Relaxed structures from a DFT study of a vacancy of N at the 180° domain wall on (21-30) in wurtzite AlN

They can include metastable forms and reference structures, such as a clean host or a free molecule. Learned potentials proposed many of the starting structures, and made any amorphous part.

The defect with the wall at one place (Al108N107, charge +1), relaxed in r2SCAN+rVV10:
215
Lattice="10.0516 0 0 0 8.0474 0 -0.0002 2.8696 26.946" pbc="T T T"
N 2.694 0.237 0.373
Al 4.596 0.247 0.375
N 7.72 0.237 0.372
Al 9.622 0.247 0.375
N 0.18 1.938 0.706
Al 2.083 1.928 0.707
N 5.206 1.939 0.706
Al 7.109 1.928 0.707
N 2.69 5.418 1.377
Al 4.599 5.419 1.381
N 7.716 5.418 1.377
Al 9.625 5.418 1.381
N 0.195 7.132 1.677
Al 2.071 7.126 1.666
N 5.221 7.132 1.676
Al 7.097 7.127 1.666
N 2.704 2.539 2.343
Al 4.585 2.536 2.335
N 7.73 2.539 2.344
Al 9.611 2.536 2.335
N 0.192 4.253 2.677
Al 2.074 4.258 2.666
N 5.218 4.253 2.676
Al 7.1 4.258 2.666
N 2.699 7.709 3.335
Al 4.589 7.711 3.334
N 7.725 7.709 3.335
Al 9.614 7.71 3.335
N 0.187 1.386 3.671
Al 2.078 1.384 3.665
N 5.212 1.386 3.67
Al 7.103 1.384 3.666
N 2.7 4.831 4.335
Al 4.589 4.831 4.33
N 7.725 4.831 4.335
Al 9.614 4.831 4.331
N 0.186 6.556 4.666
Al 2.079 6.557 4.655
N 5.212 6.556 4.663
Al 7.105 6.557 4.655
N 2.699 1.959 5.331
Al 4.59 1.959 5.322
N 7.725 1.959 5.332
Al 9.615 1.958 5.324
N 0.186 3.683 5.665
Al 2.077 3.684 5.653
N 5.212 3.683 5.663
Al 7.102 3.684 5.654
N 2.698 7.132 6.325
Al 4.589 7.132 6.315
N 7.724 7.131 6.326
Al 9.614 7.131 6.318
Al 2.076 0.808 6.648
Al 7.101 0.808 6.648
N 0.185 0.808 6.662
N 5.211 0.808 6.658
N 2.696 4.259 7.323
Al 4.587 4.259 7.311
N 7.723 4.259 7.324
Al 9.612 4.258 7.313
Al 2.075 5.983 7.642
Al 7.099 5.983 7.643
N 0.183 5.982 7.663
N 5.209 5.983 7.654
N 2.695 1.383 8.319
Al 4.586 1.384 8.306
N 7.721 1.383 8.32
Al 9.611 1.384 8.309
Al 2.074 3.107 8.635
N 5.207 3.108 8.648
Al 7.096 3.107 8.634
N 0.182 3.109 8.654
N 2.691 6.558 9.316
Al 4.583 6.56 9.301
N 7.72 6.558 9.318
Al 9.607 6.563 9.306
Al 2.072 8.283 9.635
N 5.205 8.283 9.647
Al 7.095 8.284 9.636
N 0.18 8.286 9.657
N 2.692 3.683 10.307
Al 4.584 3.682 10.295
N 7.716 3.684 10.307
Al 9.6 3.682 10.294
Al 2.072 5.403 10.623
N 5.2 5.408 10.642
Al 7.088 5.405 10.624
N 0.179 5.401 10.661
N 2.687 8.857 11.308
Al 4.583 8.856 11.297
N 7.719 8.86 11.31
Al 9.605 8.862 11.303
Al 2.072 2.534 11.616
N 5.202 2.536 11.636
Al 7.09 2.537 11.62
N 0.18 2.555 11.649
N 2.671 5.978 12.3
Al 4.584 5.985 12.29
N 7.717 5.977 12.302
Al 9.584 6.008 12.271
N 0.178 7.698 12.645
Al 2.07 7.711 12.628
N 5.2 7.703 12.631
Al 7.087 7.711 12.626
N 2.684 3.111 13.287
Al 4.585 3.103 13.293
N 7.731 3.127 13.29
Al 9.594 3.1 13.296
Al 2.14 4.827 13.629
N 5.197 4.828 13.623
Al 7.077 4.833 13.626
N 2.706 8.28 14.286
Al 4.584 8.286 14.299
N 7.728 8.287 14.285
Al 9.597 8.299 14.301
Al 2.092 1.942 14.591
Al 7.104 1.95 14.586
N 0.178 1.969 14.584
N 5.197 1.951 14.586
N 7.739 5.426 15.237
N 2.666 5.415 15.263
Al 4.594 5.435 15.266
Al 9.628 5.439 15.252
N 0.189 7.124 15.566
Al 2.091 7.124 15.592
N 5.206 7.122 15.588
Al 7.109 7.121 15.588
N 2.185 2.528 16.335
Al 5.303 2.546 16.348
N 7.208 2.538 16.329
Al 0.288 2.542 16.353
N 9.734 4.242 16.642
Al 2.792 4.215 16.688
N 4.69 4.24 16.663
Al 7.822 4.225 16.669
N 2.184 7.71 17.333
N 7.216 7.712 17.329
Al 0.277 7.711 17.351
Al 5.306 7.715 17.353
Al 2.808 9.417 17.641
N 4.683 9.427 17.634
Al 7.828 9.423 17.634
N 9.706 9.424 17.628
Al 0.294 4.835 18.304
N 2.171 4.834 18.303
Al 5.317 4.833 18.306
N 7.2 4.835 18.29
N 4.684 6.549 18.633
N 9.708 6.547 18.628
Al 2.802 6.553 18.64
Al 7.826 6.555 18.636
Al 0.287 10.003 19.306
N 2.176 10.002 19.292
Al 5.313 10.005 19.308
N 7.202 10.003 19.289
Al 2.798 3.677 19.639
N 4.689 3.681 19.622
Al 7.822 3.679 19.632
N 9.713 3.68 19.614
Al 0.284 7.125 20.302
N 2.173 7.126 20.291
Al 5.31 7.126 20.305
N 7.2 7.126 20.289
Al 2.794 8.851 20.63
N 4.687 8.851 20.62
Al 7.819 8.852 20.627
N 9.712 8.85 20.617
Al 0.281 4.251 21.289
N 2.172 4.253 21.285
Al 5.308 4.252 21.293
N 7.199 4.254 21.281
Al 2.794 5.977 21.626
N 4.685 5.976 21.618
Al 7.82 5.977 21.625
N 9.711 5.975 21.615
Al 0.28 9.424 22.29
N 2.172 9.426 22.284
Al 5.306 9.425 22.292
N 7.198 9.426 22.282
Al 2.795 3.103 22.617
N 4.685 3.104 22.611
Al 7.821 3.104 22.614
N 9.71 3.103 22.608
Al 0.281 6.55 23.282
N 2.172 6.548 23.279
N 7.198 6.548 23.278
Al 5.307 6.55 23.283
Al 2.796 8.271 23.613
N 4.686 8.273 23.612
Al 7.822 8.272 23.612
N 9.711 8.273 23.61
Al 0.284 3.676 24.279
N 2.166 3.681 24.27
Al 5.31 3.676 24.28
N 7.192 3.682 24.269
Al 2.799 5.398 24.613
N 4.68 5.395 24.604
Al 7.825 5.398 24.612
N 9.706 5.395 24.603
Al 0.288 8.855 25.28
N 2.164 8.85 25.271
Al 5.314 8.855 25.281
N 7.19 8.85 25.27
Al 2.785 10.563 25.565
N 4.695 10.564 25.569
Al 7.811 10.563 25.565
N 9.72 10.564 25.568
Al 0.275 6.005 26.24
N 2.178 5.996 26.242
Al 5.301 6.006 26.241
N 7.204 5.995 26.241
Al 2.788 7.687 26.571
N 4.69 7.697 26.574
Al 7.814 7.688 26.571
N 9.716 7.697 26.574

The defect with the wall at one place (Al108N107, charge +1), relaxed in r2SCAN+rVV10:
215
Lattice="10.0516 0 0 0 8.0474 0 -0.0002 2.8696 26.946" pbc="T T T"
N 2.694 0.237 0.373
Al 4.596 0.246 0.376
N 7.72 0.237 0.373
Al 9.622 0.246 0.376
N 0.18 1.939 0.705
Al 2.083 1.929 0.706
N 5.206 1.938 0.705
Al 7.109 1.928 0.707
N 2.69 5.418 1.377
Al 4.599 5.418 1.382
N 7.716 5.418 1.378
Al 9.625 5.418 1.382
N 0.195 7.131 1.677
Al 2.071 7.126 1.666
N 5.221 7.131 1.676
Al 7.097 7.126 1.667
N 2.705 2.538 2.342
Al 4.586 2.536 2.334
N 7.731 2.538 2.343
Al 9.612 2.535 2.335
N 0.193 4.252 2.677
Al 2.075 4.258 2.666
N 5.219 4.252 2.676
Al 7.101 4.258 2.667
N 2.7 7.708 3.335
Al 4.59 7.71 3.334
N 7.726 7.708 3.336
Al 9.615 7.71 3.336
N 0.188 1.385 3.67
Al 2.079 1.384 3.665
N 5.213 1.386 3.669
Al 7.104 1.384 3.665
N 2.701 4.831 4.335
Al 4.59 4.831 4.33
N 7.727 4.831 4.336
Al 9.616 4.83 4.332
N 0.187 6.555 4.666
Al 2.08 6.556 4.655
N 5.213 6.556 4.663
Al 7.106 6.556 4.656
N 2.7 1.959 5.33
Al 4.591 1.958 5.321
N 7.727 1.959 5.331
Al 9.617 1.957 5.323
N 0.188 3.682 5.665
Al 2.079 3.683 5.654
N 5.213 3.682 5.663
Al 7.104 3.683 5.654
N 2.699 7.131 6.325
Al 4.591 7.131 6.315
N 7.726 7.13 6.327
Al 9.616 7.13 6.319
Al 2.078 0.808 6.647
Al 7.103 0.807 6.648
N 0.187 0.807 6.66
N 5.213 0.808 6.657
N 2.699 4.258 7.323
Al 4.589 4.258 7.312
N 7.725 4.258 7.324
Al 9.614 4.256 7.314
Al 2.077 5.982 7.642
Al 7.102 5.982 7.644
N 0.185 5.981 7.664
N 5.211 5.982 7.654
N 2.697 1.383 8.317
Al 4.588 1.383 8.305
N 7.724 1.383 8.319
Al 9.613 1.382 8.307
Al 2.076 3.106 8.636
N 5.209 3.108 8.649
Al 7.098 3.106 8.636
N 0.185 3.107 8.654
N 2.694 6.556 9.316
Al 4.587 6.558 9.301
N 7.723 6.556 9.32
Al 9.61 6.56 9.308
Al 2.074 8.282 9.631
N 5.208 8.282 9.644
Al 7.097 8.282 9.634
N 0.182 8.283 9.654
N 2.695 3.683 10.308
Al 4.586 3.682 10.297
N 7.718 3.683 10.309
Al 9.604 3.679 10.295
Al 2.074 5.403 10.623
N 5.205 5.408 10.643
Al 7.094 5.404 10.628
N 0.181 5.399 10.663
N 2.69 8.857 11.303
Al 4.584 8.856 11.292
N 7.721 8.858 11.307
Al 9.606 8.856 11.298
N 0.18 2.546 11.648
Al 2.073 2.532 11.618
N 5.205 2.533 11.636
Al 7.094 2.534 11.624
N 2.678 5.984 12.298
Al 4.59 5.987 12.291
N 7.722 5.978 12.31
Al 9.596 5.992 12.289
N 0.18 7.696 12.639
Al 2.071 7.717 12.623
N 5.203 7.708 12.627
Al 7.09 7.714 12.624
N 2.679 3.103 13.291
Al 4.589 3.102 13.288
N 7.723 3.118 13.295
Al 9.598 3.107 13.289
Al 2.16 4.828 13.62
N 5.19 4.832 13.626
Al 7.077 4.83 13.621
N 2.699 8.288 14.28
Al 4.583 8.282 14.29
N 7.725 8.291 14.283
Al 9.6 8.292 14.289
N 0.187 1.974 14.611
Al 2.071 1.952 14.631
N 5.212 1.955 14.615
Al 7.09 1.957 14.63
N 2.694 5.406 15.28
Al 4.586 5.414 15.301
N 7.729 5.406 15.274
Al 9.58 5.43 15.332
N 0.182 7.117 15.558
Al 2.093 7.127 15.577
N 5.195 7.122 15.581
Al 7.101 7.128 15.578
N 2.693 2.547 16.251
Al 4.597 2.559 16.259
N 7.718 2.552 16.252
Al 9.614 2.561 16.259
Al 2.091 4.235 16.591
Al 7.1 4.238 16.592
N 0.188 4.255 16.557
N 5.202 4.255 16.584
Al 0.281 7.718 17.34
N 2.179 7.705 17.321
Al 5.304 7.719 17.344
N 7.207 7.706 17.323
Al 2.794 9.397 17.673
N 4.695 9.411 17.66
Al 7.814 9.397 17.673
N 9.721 9.409 17.652
Al 0.277 4.844 18.345
N 2.182 4.839 18.326
N 7.211 4.841 18.328
Al 5.301 4.844 18.351
Al 2.803 6.549 18.632
N 4.677 6.555 18.63
Al 7.826 6.55 18.632
N 9.704 6.553 18.62
Al 0.288 10.003 19.3
N 2.168 10.007 19.295
Al 5.313 10.006 19.304
N 7.195 10.008 19.296
Al 2.799 3.679 19.632
N 4.68 3.675 19.628
Al 7.824 3.68 19.631
N 9.707 3.674 19.618
Al 0.283 7.132 20.3
N 2.172 7.13 20.284
Al 5.309 7.133 20.303
N 7.199 7.131 20.286
Al 2.795 8.852 20.633
N 4.685 8.855 20.623
Al 7.82 8.853 20.634
N 9.711 8.854 20.619
Al 0.282 4.251 21.293
N 2.171 4.252 21.283
Al 5.308 4.252 21.298
N 7.198 4.252 21.284
Al 2.792 5.978 21.621
N 4.684 5.977 21.614
Al 7.818 5.978 21.621
N 9.71 5.976 21.61
Al 0.279 9.425 22.291
N 2.171 9.427 22.284
Al 5.305 9.426 22.293
N 7.197 9.427 22.285
Al 2.794 3.105 22.617
N 4.684 3.104 22.613
Al 7.82 3.105 22.617
N 9.709 3.104 22.61
N 2.171 6.549 23.275
N 7.197 6.549 23.276
Al 0.28 6.55 23.279
Al 5.306 6.551 23.282
Al 2.795 8.272 23.613
N 4.685 8.273 23.612
Al 7.821 8.272 23.613
N 9.711 8.273 23.61
Al 0.284 3.676 24.28
N 2.165 3.682 24.271
Al 5.309 3.677 24.282
N 7.191 3.682 24.271
Al 2.798 5.399 24.611
N 4.679 5.396 24.603
Al 7.824 5.399 24.611
N 9.705 5.396 24.601
Al 0.287 8.855 25.28
N 2.163 8.85 25.27
Al 5.313 8.855 25.282
N 7.189 8.85 25.271
Al 2.785 10.563 25.566
N 4.694 10.564 25.569
Al 7.811 10.563 25.566
N 9.72 10.564 25.569
Al 0.275 6.006 26.239
N 2.178 5.996 26.24
Al 5.301 6.006 26.24
N 7.204 5.996 26.241
Al 2.788 7.687 26.571
N 4.69 7.697 26.574
Al 7.814 7.688 26.572
N 9.716 7.697 26.574
